Relaxed point defects in AgAl5S8 (F-43m)

Each is one defect in a periodic cell, named by the atoms that it adds and removes. Nearby atoms may have rearranged, and its site needn't be the most stable one. Unless it was free, the lattice is the bulk crystal's, which may come from another functional.

One S vacancy (Ag4Al20S31, charge +2), loosely relaxed in r2SCAN:
55
Lattice="0 10.12 0 -10.12 0 0 0 0 10.12" pbc="T T T"
Ag -10.008 0.113 0.091
S -6.264 1.169 1.172
S -8.953 3.859 1.172
S -1.172 6.23 1.152
S -3.892 8.949 1.153
Al -3.789 1.358 1.361
S -1.443 1.358 1.365
S -3.688 3.693 1.389
Al -1.347 3.701 1.362
Al -8.764 6.332 1.361
S -6.428 6.433 1.389
S -8.764 8.678 1.366
Al -6.42 8.774 1.363
Al -7.586 2.536 2.536
Al -2.576 7.545 2.48
S -3.681 1.396 3.692
Al -1.344 1.36 3.705
Al -3.736 3.739 3.736
S -1.384 3.693 3.697
S -8.725 6.44 3.693
Al -6.383 6.385 3.736
S -6.429 8.738 3.697
Al -8.762 8.777 3.706
S -1.196 8.925 3.769
S -8.952 1.169 3.861
S -6.237 3.884 3.885
S -3.859 6.262 3.918
Ag -0.041 5.127 5.102
Ag -4.995 10.082 5.101
Al -1.295 8.827 6.07
S -1.171 1.146 6.233
S -8.975 8.951 6.233
Al -8.76 1.361 6.332
S -3.857 3.918 6.267
S -6.205 6.265 6.267
S -6.425 1.388 6.437
S -8.733 3.697 6.436
Al -6.387 3.735 6.389
Al -3.697 6.426 6.431
S -1.321 6.563 6.568
S -3.559 8.802 6.568
Al -2.575 2.477 7.544
Al -7.644 7.547 7.544
S -8.752 1.37 8.672
S -6.426 3.696 8.741
Al -6.415 1.361 8.776
Al -8.761 3.707 8.776
Al -1.286 6.066 8.833
S -3.541 6.581 8.806
Al -4.056 8.836 8.833
S -3.89 1.148 8.948
S -1.199 3.763 8.926
S -8.974 6.232 8.948
S -6.359 8.922 8.926
Ag -4.992 5.129 10.062

One S vacancy (Ag4Al20S31, charge -2), relaxed in r2SCAN:
55
Lattice="0 10.12 0 -10.12 0 0 0 0 10.12" pbc="T T T"
Ag -10.113 0.006 0.046
S -6.199 1.044 1.122
S -9.076 3.921 1.121
S -1.194 6.282 1.138
S -3.839 8.926 1.138
Al -3.798 1.319 1.319
S -3.686 3.676 1.295
Al -8.8 6.322 1.319
S -6.443 6.434 1.295
S -1.432 1.391 1.392
Al -1.342 3.75 1.355
S -8.729 8.687 1.393
Al -6.369 8.778 1.355
Al -2.451 7.669 2.501
Al -7.358 2.762 2.949
S -3.764 1.484 3.648
Al -4.005 3.922 3.621
Al -6.196 6.116 3.62
S -8.636 6.356 3.648
Al -1.368 1.371 3.744
S -1.524 3.707 3.691
S -6.413 8.596 3.691
Al -8.749 8.752 3.744
S -9.039 1.082 3.934
S -3.711 6.41 3.855
S -1.147 8.972 3.865
Ag -5.105 0.02 4.99
Ag -10.1 5.017 4.989
S -1.226 1.202 6.245
S -8.917 8.894 6.246
Al -8.791 1.329 6.32
S -3.96 3.901 6.291
S -6.219 6.16 6.291
Al -3.703 6.417 6.335
Al -1.331 8.789 6.346
S -1.357 6.445 6.408
S -3.675 8.763 6.408
S -6.436 1.43 6.453
S -8.691 3.684 6.452
Al -6.358 3.763 6.678
Al -2.577 2.542 7.562
Al -7.578 7.542 7.562
S -8.772 1.348 8.686
S -3.633 6.487 8.676
S -1.36 8.76 8.693
Al -6.428 1.25 8.838
Al -8.87 3.692 8.837
Al -1.301 6.413 8.753
Al -3.708 8.818 8.752
S -3.88 1.175 8.896
S -6.512 3.608 8.924
S -1.22 3.882 8.871
S -8.946 6.24 8.896
S -6.238 8.9 8.871
Ag -4.994 5.126 10.034

One S vacancy (Ag4Al20S31, charge -1, atomic moments summing to 0.4 μB), loosely relaxed in r2SCAN:
55
Lattice="0 10.12 0 -10.12 0 0 0 0 10.12" pbc="T T T"
Ag -4.994 5.126 0.025
S -6.199 1.101 1.135
S -9.019 3.921 1.135
S -1.214 6.251 1.148
S -3.869 8.906 1.148
Al -3.772 1.3 1.311
Al -1.307 3.724 1.319
Al -8.82 6.348 1.311
Al -6.396 8.813 1.319
S -1.41 1.373 1.367
S -3.664 3.655 1.359
S -6.465 6.456 1.359
S -8.747 8.71 1.367
Al -2.519 7.601 2.516
Al -7.317 2.803 2.864
Al -1.3 1.323 3.715
S -3.679 1.42 3.657
S -1.38 3.68 3.681
Al -3.701 3.769 3.688
S -8.7 6.441 3.657
Al -6.351 6.419 3.688
S -6.44 8.74 3.681
Al -8.798 8.82 3.715
S -3.876 6.244 3.824
S -8.999 1.121 3.915
S -1.175 8.945 3.86
Ag -5.059 0.059 5.05
Ag -10.061 5.061 5.05
S -1.207 1.179 6.242
S -3.941 3.86 6.233
S -6.26 6.179 6.233
S -8.941 8.913 6.242
Al -8.794 1.325 6.336
Al -3.742 6.378 6.331
Al -1.345 8.774 6.349
S -1.403 6.425 6.397
S -3.695 8.717 6.397
S -6.439 1.428 6.459
S -8.692 3.681 6.459
Al -6.37 3.75 6.634
Al -2.557 2.508 7.567
Al -7.612 7.563 7.567
S -8.749 1.371 8.7
S -3.681 6.439 8.672
Al -1.344 6.384 8.748
S -1.394 8.726 8.697
Al -3.736 8.776 8.748
Al -6.41 1.289 8.838
Al -8.831 3.71 8.838
S -3.879 1.156 8.898
S -6.467 3.653 8.89
S -1.215 3.871 8.884
S -8.964 6.241 8.898
S -6.249 8.905 8.884
Ag -0.003 10.117 10.099

One Al vacancy (Ag4Al19S32, charge -3), relaxed in r2SCAN:
55
Lattice="0 10.12 0 -10.12 0 0 0 0 10.12" pbc="T T T"
Ag -5.06 5.059 0.001
S -6.144 1.074 1.082
S -9.044 3.975 1.083
S -1.227 6.281 1.173
S -3.841 8.894 1.171
Al -3.799 1.318 1.322
Al -1.27 3.736 1.323
Al -8.803 6.32 1.321
Al -6.386 8.849 1.325
S -1.417 1.377 1.378
S -3.652 3.677 1.382
S -6.444 6.467 1.381
S -8.745 8.703 1.379
Al -2.531 7.592 2.532
Al -1.264 1.324 3.733
S -3.644 1.385 3.674
Al -3.8 3.737 3.741
S -1.418 3.68 3.682
Al -6.384 6.321 3.74
S -8.735 6.476 3.673
S -6.441 8.703 3.683
Al -8.798 8.855 3.735
S -3.838 6.283 3.891
S -1.221 8.899 3.889
S -9.04 1.08 3.97
S -6.147 3.975 3.98
Ag -5.063 0.025 5.035
Ag -10.097 5.058 5.035
S -1.222 1.167 6.28
Al -8.801 1.322 6.318
Al -6.387 3.734 6.326
S -3.839 3.883 6.285
S -6.237 6.282 6.284
S -8.954 8.899 6.28
Al -3.73 6.391 6.388
S -1.387 6.44 6.442
S -3.681 8.734 6.442
Al -1.337 8.784 6.392
S -6.444 1.376 6.475
S -8.745 3.679 6.476
Al -2.53 2.524 7.589
Al -7.596 7.591 7.588
S -8.736 1.386 8.699
S -6.443 3.678 8.709
S -3.672 6.449 8.728
S -1.386 8.734 8.737
Al -1.332 6.392 8.785
Al -3.729 8.788 8.784
S -3.839 1.164 8.896
Al -6.385 1.318 8.856
Al -8.803 3.737 8.857
S -1.227 3.885 8.897
S -8.955 6.283 8.896
S -6.236 8.894 8.898
Ag -10.096 0.024 10.119

One interstitial S atom (Ag4Al20S33, charge -2), loosely relaxed in r2SCAN:
57
Lattice="0 10.12 0 -10.12 0 0 0 0 10.12" pbc="T T T"
Al -8.763 6.406 1.023
S -8.943 3.81 1.131
S -1.252 6.231 1.126
Al -6.384 8.782 1.124
S -6.222 1.228 1.174
S -6.425 6.432 1.229
S -8.739 8.751 1.206
S -3.834 8.952 1.176
Al -1.314 3.741 1.341
Al -3.738 1.318 1.363
S -1.399 1.396 1.431
S -3.659 3.657 1.428
Al -7.6 2.534 2.549
Al -2.523 7.576 2.548
S -8.923 6.271 3.191
S -6.375 8.809 3.333
Al -6.576 6.444 3.597
Al -8.747 8.626 3.561
S -3.68 1.38 3.703
S -1.366 3.688 3.689
Al -1.32 1.34 3.762
Al -3.714 3.74 3.759
S -8.924 1.138 3.899
S -6.267 3.934 3.898
S -3.907 6.251 3.897
S -1.122 8.914 3.896
Ag -10.046 5.134 5.04
Ag -5.138 10.042 5.002
S -7.792 7.434 5.359
S -1.234 1.249 6.239
S -3.803 3.817 6.236
Al -3.701 6.364 6.448
S -3.683 8.731 6.449
Al -8.809 1.353 6.461
S -6.444 1.372 6.458
S -8.696 3.698 6.451
Al -6.326 3.728 6.47
S -1.358 6.48 6.459
Al -1.328 8.849 6.483
S -5.927 5.975 6.788
S -9.213 9.259 6.858
Al -7.562 7.62 7.486
Al -2.522 2.532 7.611
Al -6.4 1.329 8.816
S -8.732 1.488 8.807
S -6.408 3.6 8.808
Al -8.748 3.75 8.801
S -8.954 6.22 8.845
S -3.591 6.44 8.792
Al -1.325 6.422 8.808
Al -3.746 8.772 8.807
S -1.48 8.763 8.822
S -1.185 3.872 8.945
S -6.201 8.974 8.881
S -3.864 1.194 8.961
Ag -0.062 0.102 10.084
Ag -4.96 5.002 10.094

One interstitial Ag atom (Ag5Al20S32, charge +1), relaxed in r2SCAN:
57
Lattice="0 10.12 0 -10.12 0 0 0 0 10.12" pbc="T T T"
S -6.254 1.192 1.182
Al -1.373 3.68 1.245
S -8.946 3.877 1.182
S -1.176 6.227 1.183
S -3.863 8.921 1.182
Al -3.74 1.313 1.296
S -1.403 1.334 1.326
S -3.719 3.65 1.328
Al -8.791 6.379 1.346
S -6.448 6.45 1.392
S -8.723 8.724 1.392
Al -6.375 8.799 1.376
Al -7.595 2.53 2.523
Al -2.523 7.582 2.523
S -3.711 1.343 3.628
S -1.494 3.559 3.558
Al -1.37 1.248 3.672
Al -3.805 3.684 3.673
S -8.724 6.447 3.681
Al -6.345 6.407 3.715
S -6.436 8.738 3.701
Al -8.767 8.826 3.714
S -8.947 1.188 3.869
S -6.254 3.893 3.888
S -3.865 6.23 3.868
S -1.159 8.92 3.89
Ag -0.192 4.878 4.822
Ag -5.044 0.011 5.083
S -1.182 1.183 6.221
S -3.871 3.872 6.222
Ag -8.86 6.32 6.337
S -6.183 6.291 6.274
S -8.884 8.993 6.274
Al -8.79 1.343 6.374
S -6.446 1.391 6.446
S -8.745 3.68 6.424
Al -6.356 3.712 6.392
Al -3.714 6.382 6.376
S -1.378 6.431 6.429
S -3.666 8.728 6.448
Al -1.345 8.821 6.395
Al -2.526 2.529 7.571
Al -7.426 7.746 7.73
S -8.717 1.401 8.715
S -6.446 3.71 8.724
S -3.655 6.455 8.718
S -1.345 8.731 8.727
Al -6.374 1.385 8.793
Al -8.776 3.72 8.811
Al -1.336 6.4 8.816
Al -3.672 8.798 8.794
S -3.865 1.189 8.915
S -1.161 3.893 8.914
S -8.893 6.282 8.981
S -6.154 9.02 9.012
Ag -5.058 5.114 10.095
Ag -10.054 10.118 10.095

One interstitial Al atom (Ag4Al21S32, charge +3), loosely relaxed in r2SCAN:
57
Lattice="0 10.12 0 -10.12 0 0 0 0 10.12" pbc="T T T"
Ag -10.111 0.012 0.015
S -6.242 1.18 1.165
S -8.944 3.881 1.166
S -1.184 6.236 1.166
S -3.887 8.938 1.165
Al -3.745 1.234 1.308
Al -1.24 3.739 1.312
Al -8.888 6.378 1.311
Al -6.385 8.885 1.31
S -1.42 1.413 1.351
S -3.663 3.654 1.36
S -6.468 6.462 1.362
S -8.71 8.703 1.352
Al -5.066 5.055 2.312
Al -7.671 2.452 2.466
Al -2.457 7.667 2.462
S -3.649 1.3 3.658
Al -1.288 1.285 3.692
S -1.296 3.651 3.666
S -8.815 6.474 3.66
Al -8.837 8.835 3.692
S -6.472 8.833 3.664
S -6.272 3.846 3.778
S -3.86 6.27 3.771
S -8.957 1.167 3.862
S -1.173 8.949 3.858
Al -3.492 3.492 4.027
Al -6.621 6.637 4.027
Ag -5.048 0.013 5.101
Ag -10.108 5.075 5.096
S -1.185 1.177 6.224
S -8.945 8.939 6.225
S -3.89 3.881 6.297
S -6.24 6.233 6.298
Al -8.807 1.317 6.4
S -6.455 1.402 6.425
S -8.722 3.668 6.425
S -1.407 6.448 6.422
S -3.674 8.713 6.423
Al -1.323 8.799 6.402
Al -6.411 3.713 6.516
Al -3.719 6.4 6.509
Al -2.487 2.483 7.623
Al -7.641 7.635 7.623
S -8.749 1.373 8.726
S -1.37 8.752 8.733
Al -6.42 1.273 8.762
S -6.502 3.62 8.795
Al -8.848 3.702 8.763
Al -1.275 6.418 8.76
S -3.616 6.504 8.783
Al -3.704 8.846 8.76
S -3.894 1.181 8.937
S -1.186 3.889 8.939
S -8.942 6.228 8.939
S -6.234 8.935 8.937
Ag -5.056 5.075 9.893

One interstitial Al atom (Ag4Al21S32, charge +2, atomic moments summing to 0.3 μB), loosely relaxed in r2SCAN:
57
Lattice="0 10.12 0 -10.12 0 0 0 0 10.12" pbc="T T T"
Ag -0.002 0.001 0.014
S -6.233 1.181 1.17
S -8.942 3.889 1.171
S -1.175 6.24 1.169
S -3.883 8.948 1.167
Al -3.739 1.251 1.306
S -1.411 1.408 1.348
S -3.646 3.649 1.347
Al -1.24 3.739 1.327
Al -8.871 6.384 1.308
S -8.715 8.712 1.349
Al -6.385 8.884 1.326
S -6.474 6.477 1.351
Al -5.125 4.996 2.318
Al -7.629 2.494 2.472
Al -2.458 7.666 2.454
S -3.634 1.299 3.662
Al -1.276 1.28 3.689
S -1.286 3.639 3.682
S -3.873 6.255 3.747
S -8.819 6.488 3.664
Al -8.843 8.846 3.69
S -6.484 8.841 3.682
S -8.947 1.176 3.85
S -6.291 3.831 3.835
S -1.174 8.947 3.852
Al -3.489 3.503 4.033
Al -6.614 6.639 4.033
Ag -5.043 0.017 5.104
Ag -10.107 5.078 5.101
S -1.182 1.165 6.226
S -8.957 8.941 6.226
S -3.882 3.88 6.313
S -6.242 6.241 6.313
Al -8.813 1.31 6.397
S -6.465 1.384 6.431
S -8.739 3.658 6.431
S -1.415 6.447 6.419
S -3.675 8.707 6.419
Al -1.324 8.799 6.393
Al -6.413 3.71 6.473
Al -3.731 6.39 6.502
Al -2.476 2.501 7.608
Al -7.622 7.647 7.608
S -8.753 1.369 8.732
S -1.374 8.748 8.729
Al -6.419 1.277 8.765
S -6.503 3.619 8.771
Al -8.845 3.704 8.765
Al -1.278 6.413 8.76
S -3.62 6.501 8.784
Al -3.709 8.843 8.76
S -3.882 1.178 8.927
S -1.182 3.887 8.943
S -8.944 6.24 8.928
S -6.235 8.94 8.943
Ag -5.065 5.063 9.888

S in place of one Ag atom (Ag3Al20S33, charge +3), loosely relaxed in r2SCAN:
56
Lattice="0 10.12 0 -10.12 0 0 0 0 10.12" pbc="T T T"
S -6.223 1.172 1.182
S -8.943 3.881 1.183
S -1.167 6.269 1.159
S -3.837 8.949 1.162
Al -3.763 1.334 1.312
Al -1.34 3.832 1.342
Al -8.793 6.334 1.292
S -8.669 8.78 1.342
Al -6.265 8.786 1.325
S -1.357 1.453 1.387
S -3.672 3.674 1.369
S -6.457 6.457 1.36
Al -7.555 2.555 2.532
Al -2.535 7.577 2.538
S -3.649 1.37 3.648
S -8.756 6.487 3.624
Al -3.732 3.729 3.726
S -1.374 3.683 3.676
Al -6.395 6.391 3.718
S -6.451 8.749 3.656
S -8.934 1.185 3.847
Al -1.317 1.343 3.783
Al -8.788 8.818 3.783
S -1.164 8.955 3.847
S -6.255 3.87 3.903
S -3.887 6.238 3.869
Ag -5.074 0.05 5.057
Ag -10.045 5.052 5.056
S -1.179 1.163 6.236
Al -8.842 1.267 6.25
S -3.909 3.861 6.246
S -6.257 6.209 6.24
S -8.946 8.931 6.232
Al -1.348 8.762 6.283
Al -6.423 3.692 6.423
Al -3.735 6.379 6.381
S -1.377 6.427 6.427
S -3.681 8.736 6.433
S -6.524 1.322 6.527
S -8.794 3.583 6.532
Al -2.529 2.554 7.556
Al -7.556 7.583 7.556
S -3.654 6.456 8.739
S -1.369 8.721 8.655
Al -6.238 1.271 8.845
S -6.525 3.589 8.793
Al -8.841 3.867 8.848
Al -1.322 6.331 8.767
Al -3.763 8.792 8.774
S -8.831 1.242 8.879
S -3.835 1.177 8.931
S -1.179 3.875 8.946
S -8.935 6.27 8.925
S -6.226 8.933 8.94
S -9.984 0.062 10.062
Ag -5.074 5.054 10.07

S in place of one Ag atom (Ag3Al20S33, charge +1), relaxed in r2SCAN:
56
Lattice="0 10.12 0 -10.12 0 0 0 0 10.12" pbc="T T T"
S -9.641 0.464 0.439
S -6.237 1.162 1.176
S -8.953 3.875 1.175
S -1.182 6.256 1.158
S -3.859 8.93 1.161
Al -3.801 1.332 1.283
S -1.428 1.485 1.311
Al -1.374 3.828 1.332
Al -8.783 6.309 1.282
S -8.628 8.688 1.308
Al -6.284 8.743 1.331
S -3.705 3.674 1.374
S -6.442 6.411 1.373
Al -7.602 2.512 2.507
Al -2.527 7.585 2.532
S -3.667 1.363 3.625
S -8.752 6.45 3.623
Al -1.338 1.34 3.719
Al -3.742 3.714 3.726
S -1.391 3.682 3.675
Al -6.401 6.371 3.726
S -6.432 8.722 3.674
Al -8.774 8.779 3.721
S -8.955 1.158 3.843
S -1.164 8.95 3.829
S -6.273 3.842 3.89
S -3.889 6.225 3.863
Ag -5.07 0.051 5.062
Ag -10.06 5.044 5.061
S -1.211 1.166 6.215
S -3.912 3.846 6.233
S -6.268 6.2 6.233
S -8.948 8.901 6.215
Al -8.876 1.236 6.298
Al -6.431 3.681 6.409
Al -3.733 6.38 6.367
S -1.385 6.43 6.413
S -3.685 8.727 6.415
Al -1.35 8.764 6.418
S -6.537 1.319 6.499
S -8.794 3.575 6.499
Al -2.532 2.545 7.579
Al -7.568 7.581 7.578
S -3.664 6.45 8.706
Al -1.332 6.467 8.747
Al -3.649 8.782 8.749
S -1.321 8.794 8.742
S -8.789 1.318 8.799
Al -6.338 1.291 8.824
S -6.484 3.631 8.757
Al -8.824 3.773 8.824
S -3.886 1.176 8.913
S -1.196 3.894 8.931
S -8.939 6.227 8.912
S -6.219 8.918 8.929
Ag -5.049 5.067 10.07

S in place of one Ag atom (Ag3Al20S33, charge +2, atomic moments summing to 0.7 μB), relaxed in r2SCAN:
56
Lattice="0 10.12 0 -10.12 0 0 0 0 10.12" pbc="T T T"
S -9.503 0.602 0.545
S -6.244 1.166 1.174
S -8.948 3.866 1.174
S -1.196 6.24 1.161
S -3.872 8.918 1.161
Al -3.833 1.283 1.266
S -1.38 1.389 1.31
S -3.67 3.621 1.345
Al -1.345 3.802 1.302
Al -8.834 6.278 1.263
S -6.497 6.447 1.344
S -8.723 8.741 1.303
Al -6.307 8.771 1.302
Al -7.581 2.531 2.522
Al -2.534 7.58 2.539
S -3.65 1.34 3.603
S -1.371 3.647 3.647
S -8.776 6.467 3.599
S -6.468 8.743 3.646
Al -3.725 3.704 3.708
Al -6.411 6.39 3.707
S -8.948 1.165 3.841
Al -1.328 1.306 3.762
Al -8.808 8.789 3.762
S -6.258 3.858 3.879
S -3.897 6.217 3.853
S -1.172 8.941 3.854
Ag -5.07 0.043 5.048
Ag -10.069 5.044 5.048
Al -8.869 1.242 6.244
S -1.203 1.164 6.225
S -3.91 3.843 6.219
S -6.271 6.204 6.218
S -8.949 8.91 6.224
Al -6.425 3.689 6.409
Al -3.731 6.382 6.369
S -1.381 6.434 6.428
S -3.68 8.732 6.428
S -6.539 1.318 6.496
S -8.797 3.572 6.497
Al -1.344 8.77 6.455
Al -2.534 2.551 7.573
Al -7.562 7.58 7.574
S -3.666 6.448 8.716
S -8.806 1.299 8.816
Al -6.309 1.29 8.816
S -6.488 3.626 8.763
Al -8.825 3.8 8.817
Al -1.335 6.474 8.764
Al -3.639 8.778 8.764
S -1.301 8.812 8.792
S -3.877 1.169 8.91
S -1.185 3.881 8.932
S -8.945 6.234 8.909
S -6.23 8.929 8.931
Ag -5.054 5.063 10.095

S in place of one Al atom (Ag4Al19S33, charge +1), loosely relaxed in r2SCAN:
56
Lattice="0 10.12 0 -10.12 0 0 0 0 10.12" pbc="T T T"
S -6.253 1.175 1.172
S -8.945 3.868 1.172
S -1.189 6.232 1.177
S -3.89 8.931 1.177
Al -3.749 1.338 1.336
Al -1.338 3.703 1.322
Al -8.782 6.372 1.336
Al -6.419 8.782 1.321
S -1.404 1.368 1.369
S -3.685 3.676 1.371
S -6.444 6.435 1.371
S -8.754 8.717 1.369
Al -7.588 2.533 2.528
Al -2.545 7.576 2.517
Al -1.336 1.321 3.704
S -3.677 1.382 3.671
Al -3.73 3.749 3.742
S -1.386 3.661 3.662
S -8.74 6.444 3.671
Al -6.372 6.39 3.742
S -6.461 8.734 3.661
Al -8.801 8.785 3.704
S -3.884 6.237 3.78
S -8.944 1.177 3.869
S -6.238 3.882 3.881
S -1.192 8.93 3.879
Ag -0.03 5.075 5.047
Ag -5.045 10.089 5.047
S -1.188 1.178 6.232
S -3.875 3.783 6.241
S -6.339 6.247 6.241
S -8.943 8.933 6.232
Al -8.777 1.344 6.361
S -6.438 1.374 6.437
S -8.747 3.683 6.437
Al -6.376 3.744 6.389
Al -1.247 8.873 6.395
S -3.589 6.532 6.544
S -1.392 6.465 6.463
S -3.655 8.729 6.464
Al -2.539 2.519 7.577
Al -7.602 7.583 7.578
S -8.747 1.375 8.702
S -6.46 3.66 8.735
S -3.649 6.471 8.727
S -1.388 8.732 8.732
Al -6.416 1.32 8.781
Al -8.801 3.706 8.781
S -3.887 1.178 8.931
S -1.189 3.884 8.931
S -8.942 6.234 8.932
Al -1.243 6.396 8.871
S -6.236 8.932 8.931
Al -3.723 8.879 8.872
Ag -10.109 0.012 10.105
Ag -5.045 5.075 10.062

Ag in place of one S atom (Ag5Al20S31, charge +3), loosely relaxed in r2SCAN:
56
Lattice="0 10.12 0 -10.12 0 0 0 0 10.12" pbc="T T T"
Ag -9.726 0.391 0.239
Ag -1.484 8.65 0.181
S -6.285 1.153 1.158
S -8.965 3.833 1.158
S -1.192 6.221 1.194
S -3.9 8.926 1.199
Al -1.36 3.634 1.328
Al -6.485 8.757 1.328
Al -3.848 1.348 1.378
S -1.48 1.294 1.373
S -3.694 3.673 1.376
Al -8.77 6.271 1.377
S -6.446 6.423 1.377
S -8.824 8.638 1.373
Al -7.585 2.533 2.542
Al -2.615 7.502 2.582
Al -1.359 1.338 3.733
S -3.691 1.381 3.697
Al -3.741 3.716 3.731
S -1.388 3.667 3.662
S -8.738 6.426 3.697
Al -6.403 6.375 3.732
S -6.451 8.728 3.662
Al -8.78 8.759 3.733
S -8.965 1.153 3.84
S -1.208 8.91 3.789
S -6.237 3.88 3.872
S -3.896 6.22 3.944
Ag -0.064 5.093 5.072
Ag -5.028 10.055 5.07
Al -1.296 8.822 6.087
S -1.167 1.139 6.241
S -8.979 8.951 6.24
Al -8.745 1.373 6.282
S -3.85 3.912 6.264
S -6.206 6.267 6.264
S -6.407 1.395 6.411
S -8.723 3.711 6.411
Al -6.376 3.741 6.367
Al -3.704 6.414 6.425
S -1.327 6.546 6.539
S -3.573 8.791 6.536
Al -2.582 2.467 7.535
Al -7.652 7.536 7.534
S -8.688 1.431 8.615
Al -6.37 1.395 8.75
Al -8.723 3.749 8.75
S -6.389 3.729 8.721
Al -1.278 6.014 8.775
S -3.525 6.595 8.814
Al -4.106 8.842 8.77
S -1.197 3.726 8.936
S -6.393 8.921 8.936
S -3.891 1.124 8.953
S -8.993 6.227 8.953
Ag -4.968 5.151 10.062

Ag in place of one S atom (Ag5Al20S31, charge +2, atomic moments summing to 0.6 μB), relaxed in r2SCAN:
56
Lattice="0 10.12 0 -10.12 0 0 0 0 10.12" pbc="T T T"
Ag -9.806 0.315 0.266
S -6.272 1.165 1.164
S -8.956 3.848 1.163
S -1.179 6.228 1.161
S -3.893 8.942 1.161
Al -3.808 1.345 1.35
Al -1.356 3.711 1.347
Al -8.776 6.312 1.35
Al -6.41 8.765 1.347
S -1.46 1.365 1.377
S -3.696 3.682 1.377
S -6.439 6.425 1.377
S -8.756 8.661 1.378
Al -7.584 2.537 2.533
Al -2.57 7.551 2.501
Al -1.359 1.342 3.719
S -3.693 1.389 3.681
Al -3.744 3.732 3.724
S -1.398 3.677 3.682
S -8.732 6.428 3.681
Al -6.389 6.377 3.724
S -6.443 8.723 3.682
Al -8.778 8.762 3.719
S -8.956 1.165 3.844
S -1.194 8.926 3.801
S -6.238 3.883 3.876
S -3.873 6.248 3.9
Ag -0.045 5.095 5.062
Ag -5.025 10.075 5.063
S -1.177 1.158 6.228
S -3.868 3.907 6.25
S -6.214 6.253 6.249
Al -1.312 8.809 6.152
S -8.962 8.944 6.228
Al -8.765 1.356 6.294
S -6.428 1.385 6.416
S -8.736 3.692 6.415
Al -6.39 3.73 6.372
Al -3.714 6.407 6.405
S -1.343 6.508 6.51
S -3.613 8.777 6.51
Al -2.566 2.501 7.542
Al -7.62 7.554 7.542
S -8.732 1.389 8.635
S -6.433 3.688 8.723
Al -6.394 1.349 8.756
Al -8.772 3.727 8.756
Al -1.3 6.138 8.807
S -3.593 6.527 8.779
Al -3.983 8.821 8.807
S -3.888 1.16 8.934
S -1.192 3.792 8.923
S -8.961 6.233 8.934
S -6.329 8.928 8.923
Ag -1.247 8.873 8.899
Ag -5.021 5.1 10.064

Ag in place of one Al atom (Ag5Al19S32, charge -2), loosely relaxed in r2SCAN:
56
Lattice="0 10.12 0 -10.12 0 0 0 0 10.12" pbc="T T T"
S -6.122 1.065 1.062
S -9.058 4.001 1.059
S -1.22 6.274 1.171
S -3.843 8.897 1.173
Al -3.759 1.316 1.316
Al -1.306 3.738 1.321
Al -8.802 6.364 1.317
Al -6.379 8.816 1.32
S -1.398 1.378 1.387
S -3.667 3.673 1.386
S -6.445 6.455 1.386
S -8.738 8.724 1.387
Ag -7.616 2.51 2.549
Al -2.53 7.587 2.531
Al -1.306 1.314 3.744
S -3.66 1.391 3.669
Al -3.758 3.744 3.744
S -1.398 3.671 3.681
Al -6.376 6.363 3.743
S -8.729 6.46 3.67
S -6.448 8.723 3.679
Al -8.804 8.815 3.744
S -3.842 6.278 3.893
S -1.222 8.898 3.89
S -9.062 1.058 4.001
S -6.122 3.999 3.994
Ag -5.055 0.018 5.042
Ag -10.102 5.065 5.042
S -1.222 1.169 6.281
S -3.842 3.886 6.282
S -6.234 6.276 6.281
S -8.952 8.898 6.281
Al -8.806 1.314 6.365
Al -6.379 3.739 6.363
Al -3.726 6.394 6.394
S -1.386 6.441 6.444
S -3.679 8.734 6.445
Al -1.337 8.783 6.397
S -6.449 1.381 6.456
S -8.738 3.671 6.455
Al -2.53 2.529 7.593
Al -7.593 7.587 7.592
S -8.728 1.39 8.72
S -6.445 3.673 8.724
S -3.672 6.449 8.731
S -1.386 8.736 8.739
Al -6.376 1.316 8.817
Al -8.802 3.742 8.816
Al -1.336 6.395 8.784
Al -3.726 8.785 8.785
S -3.842 1.165 8.901
S -1.22 3.888 8.905
S -8.956 6.276 8.903
S -6.234 8.898 8.902
Ag -10.102 0.017 10.114
Ag -5.058 5.062 10.117

Al in place of one S atom (Ag4Al21S31, charge +1), loosely relaxed in r2SCAN:
56
Lattice="0 10.12 0 -10.12 0 0 0 0 10.12" pbc="T T T"
Ag -5.082 5.119 -0.001
S -6.265 1.227 1.223
S -8.974 3.921 1.204
S -1.357 1.351 1.299
Al -1.343 3.705 1.342
S -8.849 8.846 1.281
S -3.965 9.013 1.304
Al -3.72 1.383 1.377
S -3.67 3.73 1.402
S -1.23 6.351 1.438
Al -8.781 6.505 1.366
S -6.455 6.514 1.423
Al -6.474 8.864 1.378
Al -7.607 2.562 2.567
Al -2.622 7.672 2.675
Al -8.832 8.882 3.646
S -3.67 1.442 3.708
Al -1.328 1.355 3.666
S -1.388 3.675 3.673
S -8.736 6.538 3.691
S -6.51 8.819 3.712
Al -3.75 3.777 3.754
Al -6.404 6.466 3.762
S -8.965 1.221 3.91
S -6.267 3.913 3.921
S -1.195 9.047 3.875
S -3.948 6.298 3.956
Ag -9.964 4.948 4.982
Ag -5.002 10.106 5.084
S -1.389 6.511 6.133
S -1.168 1.194 6.275
S -3.867 3.92 6.299
S -6.199 6.287 6.271
S -8.961 8.944 6.302
Al -1.273 8.867 6.28
Al -6.368 3.697 6.441
Al -8.801 1.307 6.477
S -6.465 1.353 6.484
Al -3.74 6.469 6.469
S -8.718 3.652 6.554
S -3.56 8.839 6.565
Al -2.539 2.508 7.588
Al -7.499 7.642 7.589
Al -0.613 5.933 8.15
S -8.842 1.229 8.835
Al -6.462 1.274 8.834
S -6.41 3.581 8.799
S -3.731 6.641 8.806
Al -8.722 3.54 8.91
S -1.122 3.795 8.91
S -8.573 6.153 8.946
Al -3.807 8.973 8.889
S -3.881 1.239 8.991
S -6.243 9.01 8.979
Ag -0.745 9.753 9.518
Al -1.671 7.474 9.567
